Relaxed structures from a DFT study of the reaction SiH2Cl2(g) → SiHCl2* + H* (dissociative adsorption; SiHCl2 goes to the Sn atom and H to the Si atom) at the two atoms of one dimer (bare Si and bare Sn) on clean Si(001)-2×1

They can include metastable forms and reference structures, such as a clean host or a free molecule. Learned potentials proposed many of the starting structures, and made any amorphous part.

A slab (Cl2H34Si112Sn), relaxed in r2SCAN+rVV10 with the first 64 atoms held:
149
Lattice="15.3748 0 0 0 15.3748 0 0 0 25" pbc="T T F"
H 1.922 0.789 6
H 5.766 0.789 6
H 9.609 0.789 6
H 13.453 0.789 6
H 1.922 3.055 6
H 5.766 3.055 6
H 9.609 3.055 6
H 13.453 3.055 6
H 1.922 4.633 6
H 5.766 4.633 6
H 9.609 4.633 6
H 13.453 4.633 6
H 1.922 6.899 6
H 5.766 6.899 6
H 9.609 6.899 6
H 13.453 6.899 6
H 1.922 8.476 6
H 5.766 8.476 6
H 9.609 8.476 6
H 13.453 8.476 6
H 1.922 10.742 6
H 5.766 10.742 6
H 9.609 10.742 6
H 13.453 10.742 6
H 1.922 12.32 6
H 5.766 12.32 6
H 9.609 12.32 6
H 13.453 12.32 6
H 1.922 14.586 6
H 5.766 14.586 6
H 9.609 14.586 6
H 13.453 14.586 6
Si 1.922 1.922 6.968
Si 5.766 1.922 6.968
Si 9.609 1.922 6.968
Si 13.453 1.922 6.968
Si 1.922 5.766 6.968
Si 5.766 5.766 6.968
Si 9.609 5.766 6.968
Si 13.453 5.766 6.968
Si 1.922 9.609 6.968
Si 5.766 9.609 6.968
Si 9.609 9.609 6.968
Si 13.453 9.609 6.968
Si 1.922 13.453 6.968
Si 5.766 13.453 6.968
Si 9.609 13.453 6.968
Si 13.453 13.453 6.968
Si 0 1.922 8.327
Si 3.844 1.922 8.327
Si 7.687 1.922 8.327
Si 11.531 1.922 8.327
Si 0 5.766 8.327
Si 3.844 5.766 8.327
Si 7.687 5.766 8.327
Si 11.531 5.766 8.327
Si 0 9.609 8.327
Si 3.844 9.609 8.327
Si 7.687 9.609 8.327
Si 11.531 9.609 8.327
Si 0 13.453 8.327
Si 3.844 13.453 8.327
Si 7.687 13.453 8.327
Si 11.531 13.453 8.327
Si 3.91 0 9.681
Si 7.677 0.001 9.688
Si 11.599 0 9.683
Si 15.361 0 9.687
Si 3.858 3.842 9.683
Si 7.627 3.843 9.685
Si 11.54 3.842 9.69
Si 15.317 3.839 9.675
Si 3.904 7.686 9.681
Si 7.659 7.688 9.68
Si 11.586 7.687 9.681
Si 15.357 7.688 9.686
Si 3.863 11.533 9.681
Si 7.633 11.53 9.688
Si 11.543 11.531 9.691
Si 15.319 11.536 9.677
Si 1.956 0.001 10.942
Si 9.649 0.003 10.945
Si 1.89 3.845 10.941
Si 1.951 7.687 10.942
Si 9.626 7.69 10.932
Si 1.896 11.535 10.937
Si 9.575 3.852 10.961
Si 9.582 11.517 10.969
Si 5.796 0.002 11.14
Si 13.485 -0.001 11.147
Si 5.734 3.842 11.136
Si 13.433 3.825 11.124
Si 5.785 7.686 11.142
Si 13.473 7.688 11.137
Si 5.737 11.532 11.136
Si 13.433 11.547 11.128
Si 1.922 1.923 12.268
Si 9.61 1.922 12.287
Si 1.916 5.765 12.272
Si 9.563 5.787 12.265
Si 1.927 9.614 12.261
Si 9.578 9.584 12.284
Si 1.926 13.453 12.268
Si 9.61 13.456 12.28
Si 5.763 1.923 12.547
Si 13.481 5.744 12.516
Si 5.759 5.757 12.545
Si 5.764 9.616 12.543
Si 13.483 9.628 12.524
Si 5.763 13.455 12.544
Si 13.454 1.918 12.559
Si 13.455 13.456 12.562
Si 11.436 5.714 13.704
Si 11.45 9.664 13.742
Si 3.738 1.818 13.802
Si 11.431 1.78 13.831
Si 0.111 2.025 13.809
Si 7.783 2.026 13.815
Si 0.105 5.648 13.811
Si 7.784 5.7 13.795
Si 3.734 5.874 13.802
Si 3.739 9.501 13.798
Si 0.121 9.72 13.793
Si 7.786 9.669 13.801
Si 0.114 13.342 13.809
Si 7.784 13.36 13.806
Si 3.743 13.559 13.804
Si 11.428 13.606 13.825
Si 2.849 3.846 14.536
Si 10.492 3.769 14.528
Si 0.977 7.684 14.542
Si 2.859 11.529 14.536
Si 10.484 11.62 14.523
Si 1.005 15.371 14.538
Si 8.668 0.006 14.557
Si 8.13 7.682 15.022
Si 8.277 3.862 15.245
Sn 10.744 7.676 15.234
Si 8.272 11.522 15.235
Si 3.228 0.002 15.262
Si 10.895 0.004 15.302
Si 0.626 3.838 15.274
Si 3.209 7.689 15.263
Si 0.636 11.524 15.267
H 7.501 7.679 16.375
Cl 13.946 8.406 17.096
Si 12.185 7.356 17.344
Cl 12.633 5.354 17.484
H 11.629 7.774 18.648

A slab (Cl2H34Si112Sn), relaxed in r2SCAN+rVV10 with the first 64 atoms held:
149
Lattice="15.3748 0 0 0 15.3748 0 0 0 25" pbc="T T F"
H 1.922 0.789 6
H 5.766 0.789 6
H 9.609 0.789 6
H 13.453 0.789 6
H 1.922 3.055 6
H 5.766 3.055 6
H 9.609 3.055 6
H 13.453 3.055 6
H 1.922 4.633 6
H 5.766 4.633 6
H 9.609 4.633 6
H 13.453 4.633 6
H 1.922 6.899 6
H 5.766 6.899 6
H 9.609 6.899 6
H 13.453 6.899 6
H 1.922 8.476 6
H 5.766 8.476 6
H 9.609 8.476 6
H 13.453 8.476 6
H 1.922 10.742 6
H 5.766 10.742 6
H 9.609 10.742 6
H 13.453 10.742 6
H 1.922 12.32 6
H 5.766 12.32 6
H 9.609 12.32 6
H 13.453 12.32 6
H 1.922 14.586 6
H 5.766 14.586 6
H 9.609 14.586 6
H 13.453 14.586 6
Si 1.922 1.922 6.968
Si 5.766 1.922 6.968
Si 9.609 1.922 6.968
Si 13.453 1.922 6.968
Si 1.922 5.766 6.968
Si 5.766 5.766 6.968
Si 9.609 5.766 6.968
Si 13.453 5.766 6.968
Si 1.922 9.609 6.968
Si 5.766 9.609 6.968
Si 9.609 9.609 6.968
Si 13.453 9.609 6.968
Si 1.922 13.453 6.968
Si 5.766 13.453 6.968
Si 9.609 13.453 6.968
Si 13.453 13.453 6.968
Si 0 1.922 8.327
Si 3.844 1.922 8.327
Si 7.687 1.922 8.327
Si 11.531 1.922 8.327
Si 0 5.766 8.327
Si 3.844 5.766 8.327
Si 7.687 5.766 8.327
Si 11.531 5.766 8.327
Si 0 9.609 8.327
Si 3.844 9.609 8.327
Si 7.687 9.609 8.327
Si 11.531 9.609 8.327
Si 0 13.453 8.327
Si 3.844 13.453 8.327
Si 7.687 13.453 8.327
Si 11.531 13.453 8.327
Si 3.91 -0.001 9.683
Si 7.675 -0.001 9.689
Si 11.599 -0.001 9.681
Si 15.362 0 9.685
Si 3.866 3.841 9.683
Si 7.633 3.845 9.691
Si 11.541 3.844 9.689
Si 15.319 3.84 9.675
Si 3.905 7.688 9.682
Si 7.658 7.686 9.681
Si 11.584 7.687 9.681
Si 15.357 7.687 9.685
Si 3.86 11.533 9.685
Si 7.625 11.533 9.686
Si 11.539 11.532 9.688
Si 15.318 11.536 9.674
Si 1.896 3.838 10.934
Si 1.951 7.688 10.94
Si 9.625 7.684 10.933
Si 1.891 11.529 10.941
Si 1.956 15.372 10.942
Si 9.649 15.373 10.943
Si 9.583 3.858 10.972
Si 9.574 11.523 10.961
Si 5.796 -0.001 11.145
Si 13.485 -0.001 11.141
Si 5.739 3.841 11.143
Si 13.432 3.83 11.123
Si 5.785 7.687 11.146
Si 13.473 7.688 11.134
Si 5.734 11.534 11.141
Si 13.433 11.548 11.119
Si 1.921 1.921 12.267
Si 9.615 1.918 12.281
Si 1.924 5.759 12.257
Si 9.58 5.792 12.289
Si 1.915 9.609 12.271
Si 9.561 9.588 12.264
Si 1.92 13.45 12.269
Si 9.611 13.454 12.285
Si 13.455 1.92 12.549
Si 13.482 5.749 12.519
Si 5.759 9.618 12.549
Si 13.479 9.631 12.511
Si 5.763 1.918 12.554
Si 5.765 5.758 12.552
Si 5.764 13.455 12.556
Si 13.454 13.454 12.552
Si 11.456 5.718 13.747
Si 11.435 9.662 13.699
Si 3.733 1.817 13.807
Si 11.438 1.771 13.82
Si 0.105 2.033 13.802
Si 7.792 2.009 13.812
Si 0.117 5.652 13.787
Si 7.791 5.703 13.808
Si 3.732 5.872 13.799
Si 3.731 9.502 13.802
Si 0.103 9.723 13.806
Si 7.785 9.675 13.8
Si 0.106 13.341 13.806
Si 7.789 13.353 13.821
Si 3.733 13.559 13.808
Si 11.437 13.597 13.824
Si 0.979 0 14.539
Si 2.84 3.847 14.534
Si 10.501 3.757 14.523
Si 0.971 7.688 14.539
Si 2.845 11.529 14.54
Si 10.498 11.609 14.524
Si 8.695 15.368 14.559
Si 8.135 7.693 15.028
Si 8.292 3.848 15.234
Sn 10.752 7.707 15.242
Si 8.286 11.515 15.248
Si 3.202 0 15.259
Si 10.925 -0.001 15.305
Si 0.615 3.848 15.265
Si 3.202 7.686 15.262
Si 0.621 11.531 15.276
H 7.495 7.694 16.375
Cl 13.966 6.983 17.099
Si 12.228 8.076 17.327
Cl 12.72 10.073 17.387
H 11.688 7.73 18.658
